Relaxed structures from a DFT study of Pd on Co's site at the prismatic ⟨a⟩ edge dislocation in Co (P63/mmc)

They can include metastable forms and reference structures, such as a clean host or a free molecule. Learned potentials proposed many of the starting structures, and made any amorphous part.

The defect in the dipole's cell (Co647Pd, net moment 1071.8 μB), relaxed in RPBE with the first 416 atoms held:
648
Lattice="34.2018 0 0 1.196 26.1624 0 0 0 8.156" pbc="T T T"
Co 23.13 1.136 0.001
Co 25.724 1.114 0.001
Co 20.522 1.218 0.001
Co 28.325 1.156 0.001
Co 30.947 1.248 0.001
Co 17.907 1.325 0.001
Co 15.282 1.448 0.001
Co 33.582 1.363 0.001
Co 2.027 1.491 0.001
Co 4.681 1.609 0.001
Co 12.645 1.569 0.001
Co 7.336 1.68 0.001
Co 10.004 1.654 0.001
Co 21.863 3.33 0.001
Co 24.433 3.286 0.001
Co 27.003 3.29 0.001
Co 29.584 3.343 0.001
Co 19.279 3.416 0.001
Co 32.184 3.433 0.001
Co 0.604 3.548 0.001
Co 16.681 3.523 0.001
Co 14.055 3.643 0.001
Co 3.256 3.677 0.001
Co 5.948 3.788 0.001
Co 8.689 3.794 0.001
Co 11.393 3.764 0.001
Co 20.625 5.539 0.001
Co 23.17 5.476 0.001
Co 25.712 5.454 0
Co 28.258 5.478 0
Co 30.814 5.542 0
Co 18.069 5.632 0.001
Co 33.387 5.639 0
Co 15.489 5.74 0.001
Co 1.791 5.756 0
Co 4.462 5.893 0
Co 12.86 5.859 0.001
Co 7.307 5.96 0.001
Co 10.089 5.976 0.001
Co 31.973 7.774 0
Co 16.964 7.889 0.001
Co 34.456 7.896 0.001
Co 14.511 8.026 0.001
Co 2.693 8.055 0.001
Co 12.108 8.194 0.001
Co 5.075 8.252 0.001
Co 7.418 8.374 0.002
Co 9.756 8.363 0.001
Co 1.332 10.203 0.001
Co 15.864 10.191 0.001
Co 13.442 10.341 0.001
Co 3.75 10.373 0.001
Co 6.172 10.517 0.001
Co 11.025 10.488 0.001
Co 8.597 10.565 0.001
Co 2.466 12.515 0.001
Co 14.72 12.501 0.001
Co 4.905 12.645 0.001
Co 12.286 12.629 0.001
Co 7.365 12.718 0.001
Co 9.833 12.71 0.001
Co 3.648 14.791 0.001
Co 13.531 14.785 0.001
Co 6.114 14.875 0.001
Co 8.594 14.902 0.001
Co 11.071 14.87 0.001
Co 2.369 16.935 0.001
Co 14.794 16.94 0.001
Co 4.845 17.024 0.001
Co 12.322 17.026 0.001
Co 7.337 17.072 0.001
Co 9.833 17.072 0.001
Co 1.031 19.062 0.001
Co 16.109 19.079 0.001
Co 3.535 19.158 0.001
Co 6.054 19.223 0.001
Co 8.577 19.248 0.001
Co 11.097 19.229 0.001
Co 13.61 19.169 0.001
Co 2.163 21.256 0.001
Co 4.732 21.344 0.001
Co 14.95 21.284 0.001
Co 7.291 21.399 0.001
Co 9.845 21.406 0.001
Co 12.396 21.365 0.001
Co 18.925 23.246 0.001
Co 32.335 23.191 0.001
Co 34.966 23.315 0.001
Co 3.377 23.429 0.001
Co 16.319 23.366 0.001
Co 5.975 23.517 0.001
Co 11.141 23.542 0.001
Co 13.726 23.47 0.001
Co 8.561 23.56 0.001
Co 30.901 25.236 0.001
Co 20.338 25.301 0.001
Co 17.711 25.425 0.001
Co 33.546 25.354 0.001
Co 1.986 25.481 0.001
Co 15.089 25.548 0.001
Co 4.62 25.599 0.001
Co 12.473 25.646 0.001
Co 7.243 25.683 0.001
Co 9.857 25.705 0.001
Co 21.805 0.52 2.04
Co 24.421 0.459 2.04
Co 27.035 0.479 2.04
Co 19.189 0.621 2.04
Co 29.657 0.562 2.04
Co 16.566 0.744 2.04
Co 32.291 0.679 2.04
Co 0.731 0.806 2.04
Co 3.376 0.924 2.04
Co 13.939 0.867 2.04
Co 6.025 1.021 2.04
Co 8.662 1.047 2.04
Co 11.309 0.97 2.04
Co 23.138 2.623 2.04
Co 25.718 2.604 2.04
Co 28.304 2.644 2.04
Co 20.552 2.698 2.04
Co 30.901 2.732 2.04
Co 17.96 2.802 2.04
Co 33.513 2.845 2.04
Co 15.352 2.922 2.04
Co 1.942 2.969 2.04
Co 12.724 3.042 2.04
Co 4.597 3.087 2.04
Co 10.064 3.137 2.04
Co 7.308 3.195 2.04
Co 21.884 4.802 2.04
Co 24.435 4.759 2.039
Co 26.988 4.764 2.04
Co 29.547 4.817 2.04
Co 19.329 4.884 2.04
Co 32.116 4.905 2.04
Co 0.498 5.011 2.04
Co 16.766 4.986 2.04
Co 3.113 5.12 2.04
Co 14.178 5.092 2.04
Co 5.794 5.2 2.04
Co 8.76 5.176 2.04
Co 11.54 5.184 2.04
Co 18.172 7.089 2.04
Co 33.251 7.098 2.04
Co 1.523 7.213 2.04
Co 15.695 7.195 2.04
Co 3.937 7.349 2.04
Co 13.263 7.314 2.04
Co 10.896 7.438 2.04
Co 6.281 7.463 2.041
Co 8.582 7.479 2.041
Co 17.037 9.339 2.04
Co 34.367 9.346 2.04
Co 2.593 9.495 2.04
Co 14.605 9.47 2.04
Co 12.192 9.616 2.04
Co 5.001 9.655 2.04
Co 9.791 9.741 2.04
Co 7.399 9.761 2.041
Co 1.31 11.644 2.04
Co 15.879 11.634 2.04
Co 3.734 11.798 2.04
Co 13.454 11.774 2.04
Co 6.161 11.919 2.04
Co 11.028 11.897 2.04
Co 8.596 11.958 2.04
Co 14.705 13.942 2.04
Co 2.472 13.952 2.04
Co 4.911 14.076 2.04
Co 7.362 14.142 2.04
Co 9.819 14.136 2.04
Co 12.267 14.062 2.04
Co 3.635 16.233 2.04
Co 13.528 16.227 2.04
Co 6.105 16.314 2.04
Co 8.584 16.34 2.04
Co 11.061 16.309 2.04
Co 2.308 18.386 2.04
Co 14.834 18.39 2.04
Co 4.811 18.475 2.04
Co 7.321 18.523 2.04
Co 9.83 18.522 2.04
Co 12.336 18.475 2.04
Co 16.21 20.536 2.04
Co 35.093 20.521 2.04
Co 3.465 20.619 2.04
Co 13.654 20.628 2.04
Co 6.022 20.685 2.04
Co 8.568 20.71 2.04
Co 11.11 20.689 2.04
Co 17.597 22.646 2.04
Co 33.674 22.612 2.04
Co 2.094 22.727 2.04
Co 4.695 22.818 2.04
Co 12.416 22.836 2.04
Co 14.999 22.752 2.04
Co 7.276 22.873 2.04
Co 9.846 22.879 2.04
Co 18.995 24.721 2.04
Co 32.25 24.669 2.04
Co 16.37 24.843 2.04
Co 34.897 24.797 2.04
Co 3.33 24.912 2.04
Co 5.953 25.005 2.04
Co 8.555 25.049 2.04
Co 11.148 25.03 2.04
Co 13.756 24.95 2.04
Co 23.13 1.136 4.079
Co 25.724 1.114 4.079
Co 20.522 1.218 4.079
Co 28.325 1.156 4.079
Co 30.947 1.248 4.079
Co 17.907 1.325 4.079
Co 15.282 1.448 4.079
Co 33.582 1.363 4.079
Co 2.027 1.491 4.079
Co 4.681 1.609 4.079
Co 12.645 1.569 4.079
Co 7.336 1.68 4.079
Co 10.004 1.654 4.079
Co 21.863 3.33 4.079
Co 24.433 3.286 4.079
Co 27.003 3.29 4.079
Co 29.584 3.343 4.079
Co 19.279 3.416 4.079
Co 32.184 3.433 4.079
Co 0.604 3.548 4.078
Co 16.681 3.523 4.079
Co 14.055 3.643 4.079
Co 3.256 3.677 4.079
Co 5.948 3.788 4.079
Co 8.689 3.794 4.079
Co 11.393 3.764 4.079
Co 20.625 5.539 4.079
Co 23.17 5.476 4.079
Co 25.712 5.454 4.078
Co 28.258 5.478 4.078
Co 30.814 5.542 4.078
Co 18.069 5.632 4.079
Co 33.387 5.639 4.078
Co 15.489 5.74 4.079
Co 1.791 5.756 4.078
Co 4.462 5.893 4.078
Co 12.86 5.859 4.079
Co 7.307 5.96 4.079
Co 10.089 5.976 4.079
Co 31.973 7.774 4.078
Co 16.964 7.889 4.079
Co 34.456 7.897 4.079
Co 14.511 8.026 4.079
Co 2.693 8.055 4.079
Co 12.108 8.194 4.079
Co 5.075 8.252 4.079
Co 7.418 8.374 4.08
Co 9.756 8.363 4.079
Co 1.332 10.203 4.079
Co 15.864 10.191 4.079
Co 13.442 10.341 4.079
Co 3.75 10.373 4.079
Co 6.172 10.517 4.079
Co 11.025 10.488 4.079
Co 8.597 10.565 4.079
Co 2.466 12.515 4.079
Co 14.72 12.501 4.079
Co 4.905 12.645 4.079
Co 12.286 12.629 4.079
Co 7.365 12.718 4.079
Co 9.833 12.71 4.079
Co 3.648 14.791 4.079
Co 13.531 14.785 4.079
Co 6.114 14.875 4.079
Co 8.594 14.902 4.079
Co 11.071 14.87 4.079
Co 2.369 16.935 4.079
Co 14.794 16.94 4.079
Co 4.845 17.024 4.079
Co 12.322 17.026 4.079
Co 7.337 17.072 4.079
Co 9.833 17.072 4.079
Co 1.031 19.062 4.079
Co 16.109 19.079 4.079
Co 3.535 19.158 4.079
Co 6.054 19.223 4.079
Co 8.577 19.248 4.079
Co 11.097 19.229 4.079
Co 13.61 19.169 4.079
Co 2.163 21.256 4.079
Co 4.732 21.344 4.079
Co 14.95 21.284 4.079
Co 7.291 21.399 4.079
Co 9.845 21.406 4.079
Co 12.396 21.365 4.079
Co 18.925 23.246 4.079
Co 32.335 23.191 4.079
Co 34.966 23.315 4.079
Co 3.377 23.429 4.079
Co 16.319 23.366 4.079
Co 5.975 23.517 4.079
Co 11.141 23.542 4.079
Co 13.726 23.47 4.079
Co 8.561 23.56 4.079
Co 30.901 25.236 4.079
Co 20.338 25.301 4.079
Co 17.711 25.425 4.079
Co 33.546 25.354 4.079
Co 1.986 25.481 4.079
Co 15.089 25.548 4.079
Co 4.62 25.599 4.079
Co 12.473 25.646 4.079
Co 7.243 25.683 4.079
Co 9.857 25.705 4.079
Co 21.805 0.52 6.118
Co 24.421 0.459 6.118
Co 27.035 0.479 6.118
Co 19.189 0.621 6.118
Co 29.657 0.562 6.118
Co 16.566 0.744 6.118
Co 32.291 0.679 6.118
Co 0.731 0.806 6.118
Co 3.376 0.924 6.118
Co 13.939 0.867 6.118
Co 6.025 1.021 6.118
Co 8.662 1.047 6.118
Co 11.309 0.97 6.118
Co 23.138 2.623 6.118
Co 25.718 2.604 6.118
Co 28.304 2.644 6.118
Co 20.552 2.698 6.118
Co 30.901 2.732 6.118
Co 17.96 2.802 6.118
Co 33.513 2.845 6.118
Co 15.352 2.922 6.118
Co 1.942 2.969 6.118
Co 12.724 3.042 6.118
Co 4.597 3.087 6.118
Co 10.064 3.137 6.118
Co 7.308 3.195 6.118
Co 21.884 4.802 6.118
Co 24.435 4.759 6.117
Co 26.988 4.764 6.118
Co 29.547 4.817 6.118
Co 19.329 4.884 6.118
Co 32.116 4.905 6.118
Co 0.498 5.011 6.118
Co 16.766 4.986 6.118
Co 3.113 5.12 6.118
Co 14.178 5.092 6.118
Co 5.794 5.2 6.118
Co 8.76 5.176 6.118
Co 11.54 5.184 6.118
Co 18.172 7.089 6.118
Co 33.251 7.098 6.118
Co 1.523 7.213 6.118
Co 15.695 7.195 6.118
Co 3.937 7.349 6.118
Co 13.263 7.314 6.118
Co 10.896 7.438 6.118
Co 6.281 7.463 6.119
Co 8.582 7.479 6.119
Co 17.037 9.339 6.118
Co 34.367 9.346 6.118
Co 2.593 9.495 6.118
Co 14.605 9.47 6.118
Co 12.192 9.616 6.118
Co 5.001 9.655 6.118
Co 9.791 9.741 6.118
Co 7.399 9.761 6.119
Co 1.31 11.644 6.118
Co 15.879 11.634 6.118
Co 3.734 11.798 6.118
Co 13.454 11.774 6.118
Co 6.161 11.919 6.118
Co 11.028 11.897 6.118
Co 8.596 11.958 6.118
Co 14.705 13.942 6.118
Co 2.472 13.952 6.118
Co 4.911 14.076 6.118
Co 7.362 14.142 6.118
Co 9.819 14.136 6.118
Co 12.267 14.062 6.118
Co 3.635 16.233 6.118
Co 13.528 16.227 6.118
Co 6.105 16.314 6.118
Co 8.584 16.34 6.118
Co 11.061 16.309 6.118
Co 2.308 18.386 6.118
Co 14.834 18.39 6.118
Co 4.811 18.475 6.118
Co 7.321 18.523 6.118
Co 9.83 18.522 6.118
Co 12.336 18.475 6.118
Co 16.21 20.536 6.118
Co 35.093 20.521 6.118
Co 3.465 20.619 6.118
Co 13.654 20.628 6.118
Co 6.022 20.685 6.118
Co 8.568 20.71 6.118
Co 11.11 20.689 6.118
Co 17.597 22.646 6.118
Co 33.674 22.612 6.118
Co 2.094 22.727 6.118
Co 4.695 22.818 6.118
Co 12.416 22.836 6.118
Co 14.999 22.752 6.118
Co 7.276 22.873 6.118
Co 9.846 22.879 6.118
Co 18.995 24.721 6.118
Co 32.25 24.669 6.118
Co 16.37 24.843 6.118
Co 34.897 24.797 6.118
Co 3.33 24.912 6.118
Co 5.953 25.005 6.118
Co 8.555 25.049 6.118
Co 11.148 25.03 6.118
Co 13.756 24.95 6.118
Co 24.45 7.637 0
Co 26.961 7.635 0
Co 21.943 7.687 0
Co 29.472 7.682 0
Co 19.447 7.777 0.001
Co 23.219 9.848 0
Co 28.179 9.839 0
Co 20.754 9.939 0.001
Co 30.648 9.925 0
Co 33.101 10.049 0
Co 18.301 10.056 0.001
Co 22.016 12.105 0
Co 29.373 12.082 0
Co 19.578 12.227 0.001
Co 31.812 12.204 0.001
Co 17.148 12.363 0.001
Co 34.24 12.358 0.001
Co 28.124 14.241 0.009
Co 23.256 14.272 0.01
Co 20.829 14.397 0.001
Co 30.552 14.359 0
Co 18.403 14.535 0.001
Co 32.976 14.514 0.001
Co 1.203 14.665 0.001
Co 15.973 14.668 0.001
Co 19.671 16.701 0
Co 31.701 16.664 0
Co 17.242 16.83 0
Co 34.123 16.813 0
Co 25.713 18.7 0
Co 30.361 18.811 -0.001
Co 21.015 18.858 0
Co 32.767 18.948 0
Co 18.583 18.975 0
Co 22.726 20.993 0.002
Co 25.487 20.996 0.001
Co 28.482 20.975 0.002
Co 31.165 21.043 0.001
Co 20.094 21.079 0
Co 17.511 21.184 0.001
Co 33.781 21.151 0.001
Co 24.203 23.039 0.001
Co 26.962 22.966 0.001
Co 21.547 23.132 0
Co 29.682 23.078 0.001
Co 25.615 25.119 0.001
Co 28.251 25.14 0.001
Co 22.964 25.201 0.001
Co 23.181 6.933 2.04
Co 25.704 6.912 2.039
Co 28.228 6.936 2.039
Co 20.669 6.995 2.04
Co 30.748 7.001 2.039
Co 21.954 9.132 2.04
Co 24.446 9.084 2.04
Co 26.947 9.082 2.039
Co 29.442 9.129 2.039
Co 19.486 9.226 2.04
Co 31.916 9.223 2.039
Co 25.689 11.241 2.039
Co 23.202 11.279 2.04
Co 28.178 11.27 2.039
Co 20.748 11.379 2.04
Co 30.64 11.364 2.039
Co 18.308 11.5 2.04
Co 33.084 11.491 2.04
Co 24.432 13.398 2.04
Co 26.937 13.39 2.04
Co 21.987 13.534 2.04
Co 29.39 13.507 2.039
Co 31.826 13.64 2.04
Co 19.558 13.666 2.04
Co 17.133 13.805 2.04
Co 34.249 13.798 2.04
Pd 25.686 15.603 2.04
Co 23.195 15.703 2.04
Co 28.177 15.659 2.04
Co 20.817 15.831 2.04
Co 30.561 15.782 2.039
Co 18.406 15.979 2.04
Co 32.967 15.954 2.04
Co 1.188 16.108 2.04
Co 15.977 16.113 2.04
Co 26.904 17.842 2.04
Co 24.509 17.861 2.04
Co 29.236 17.909 2.039
Co 22.164 17.989 2.04
Co 19.763 18.145 2.04
Co 31.607 18.101 2.04
Co 17.314 18.28 2.04
Co 34.035 18.262 2.04
Co 24.166 20.22 2.041
Co 26.959 20.237 2.038
Co 21.408 20.318 2.04
Co 29.808 20.271 2.04
Co 18.785 20.43 2.04
Co 32.487 20.405 2.04
Co 22.872 22.417 2.04
Co 25.578 22.386 2.04
Co 28.33 22.385 2.04
Co 20.218 22.528 2.04
Co 31.021 22.484 2.04
Co 24.268 24.52 2.04
Co 26.941 24.487 2.04
Co 21.627 24.604 2.04
Co 29.598 24.556 2.04
Co 24.45 7.637 4.079
Co 26.961 7.635 4.078
Co 21.943 7.687 4.079
Co 29.472 7.682 4.079
Co 19.447 7.777 4.079
Co 23.219 9.848 4.079
Co 25.698 9.813 4.08
Co 28.179 9.839 4.078
Co 20.754 9.939 4.079
Co 30.648 9.925 4.079
Co 33.101 10.049 4.079
Co 18.301 10.056 4.079
Co 24.461 12.01 4.081
Co 26.924 12.001 4.081
Co 22.016 12.105 4.08
Co 29.373 12.082 4.079
Co 19.578 12.227 4.079
Co 31.812 12.204 4.079
Co 17.148 12.363 4.079
Co 34.24 12.358 4.079
Co 25.689 14.167 4.123
Co 28.124 14.241 4.07
Co 23.256 14.272 4.069
Co 20.83 14.397 4.079
Co 30.552 14.359 4.079
Co 18.403 14.535 4.079
Co 32.976 14.514 4.079
Co 1.203 14.665 4.079
Co 15.973 14.668 4.079
Co 26.907 16.424 4.117
Co 24.476 16.452 4.116
Co 29.298 16.507 4.083
Co 22.08 16.562 4.084
Co 19.671 16.701 4.08
Co 31.701 16.664 4.079
Co 17.242 16.83 4.08
Co 34.123 16.813 4.08
Co 23.388 18.746 4.085
Co 25.713 18.701 4.079
Co 28.021 18.712 4.085
Co 30.361 18.811 4.08
Co 21.016 18.858 4.08
Co 32.767 18.948 4.08
Co 18.583 18.975 4.08
Co 22.726 20.993 4.078
Co 25.486 20.996 4.079
Co 28.482 20.975 4.078
Co 31.165 21.043 4.079
Co 20.094 21.079 4.079
Co 17.511 21.184 4.079
Co 33.781 21.151 4.079
Co 24.203 23.039 4.079
Co 26.961 22.966 4.079
Co 21.547 23.132 4.08
Co 29.682 23.078 4.079
Co 25.615 25.119 4.079
Co 28.251 25.14 4.079
Co 22.964 25.201 4.079
Co 23.182 6.934 6.118
Co 25.704 6.914 6.117
Co 28.228 6.938 6.117
Co 20.669 6.996 6.118
Co 30.747 7.002 6.117
Co 21.957 9.137 6.118
Co 24.446 9.088 6.117
Co 26.946 9.086 6.117
Co 29.44 9.133 6.117
Co 19.487 9.227 6.118
Co 31.915 9.224 6.117
Co 23.208 11.289 6.118
Co 25.688 11.255 6.118
Co 28.173 11.279 6.117
Co 20.751 11.382 6.118
Co 30.637 11.367 6.117
Co 18.309 11.501 6.118
Co 33.082 11.492 6.118
Co 24.441 13.445 6.118
Co 26.928 13.433 6.118
Co 21.996 13.539 6.118
Co 29.38 13.513 6.118
Co 31.821 13.641 6.118
Co 19.562 13.667 6.118
Co 17.135 13.806 6.118
Co 34.247 13.798 6.118
Co 25.687 15.597 6.118
Co 28.121 15.639 6.117
Co 23.252 15.678 6.118
Co 20.836 15.83 6.118
Co 30.543 15.782 6.117
Co 18.416 15.978 6.118
Co 32.957 15.953 6.118
Co 1.185 16.108 6.118
Co 15.98 16.112 6.118
Co 24.534 17.82 6.118
Co 26.875 17.805 6.117
Co 29.221 17.903 6.117
Co 22.176 17.98 6.118
Co 19.77 18.144 6.118
Co 31.598 18.101 6.118
Co 17.317 18.279 6.118
Co 34.032 18.262 6.118
Co 24.174 20.199 6.118
Co 26.958 20.219 6.117
Co 21.413 20.312 6.118
Co 29.806 20.265 6.118
Co 18.787 20.429 6.118
Co 32.485 20.404 6.118
Co 22.876 22.41 6.118
Co 25.579 22.377 6.118
Co 28.327 22.38 6.118
Co 20.219 22.527 6.118
Co 31.02 22.483 6.118
Co 24.27 24.517 6.118
Co 26.94 24.485 6.118
Co 21.629 24.602 6.118
Co 29.597 24.554 6.118
Co 25.689 14.167 8.112
Co 26.907 16.424 8.118
Co 24.475 16.452 8.12
Co 28.021 18.712 8.15
Co 25.698 9.813 8.155
Co 24.461 12.01 8.154
Co 26.924 12.001 8.154
Co 29.298 16.507 8.152
Co 22.08 16.562 8.152
Co 23.387 18.746 8.152
